Relaxed crystal structures

LiGdBi (Pnma), relaxed in r2SCAN+rVV10:
{"group": "Pnma", "cell": {"a": 7.744, "b": 4.483, "c": 8.535}, "sites": [["Li", "4c", 0.1528, 0.25, 0.0682], ["Gd", "4c", 0.0152, 0.25, 0.6736], ["Bi", "4c", 0.2827, 0.25, 0.3827]]}

NaBaBi (Pnma), relaxed in r2SCAN+rVV10:
{"group": "Pnma", "cell": {"a": 8.673, "b": 5.187, "c": 9.627}, "sites": [["Na", "4c", 0.1449, 0.25, 0.068], ["Ba", "4c", 0.0217, 0.25, 0.6942], ["Bi", "4c", 0.2633, 0.25, 0.392]]}

KBaBi (Pnma), relaxed in r2SCAN+rVV10:
{"group": "Pnma", "cell": {"a": 8.891, "b": 5.275, "c": 10.774}, "sites": [["K", "4c", 0.1338, 0.25, 0.0589], ["Ba", "4c", 0.0471, 0.25, 0.6748], ["Bi", "4c", 0.2314, 0.25, 0.3732]]}

CsCaBi (Pnma), relaxed in r2SCAN:
{"group": "Pnma", "cell": {"a": 9.887, "b": 5.597, "c": 9.098}, "sites": [["Ca", "4c", 0.1403, 0.25, 0.0736], ["Cs", "4c", 0.9994, 0.25, 0.6514], ["Bi", "4c", 0.3147, 0.25, 0.3848]]}

CsSrBi (Pnma), relaxed in r2SCAN:
{"group": "Pnma", "cell": {"a": 10.071, "b": 5.753, "c": 9.632}, "sites": [["Sr", "4c", 0.1439, 0.25, 0.0773], ["Cs", "4c", 0.0077, 0.25, 0.658], ["Bi", "4c", 0.3072, 0.25, 0.3888]]}

KCaBi (P63/mmc), relaxed in r2SCAN+rVV10:
{"group": "P6_3/mmc", "cell": {"a": 5.688, "c": 7.086}, "sites": [["K", "2a", 0, 0, 0], ["Ca", "2d", "1/3", "2/3", 0.75], ["Bi", "2c", "1/3", "2/3", 0.25]]}
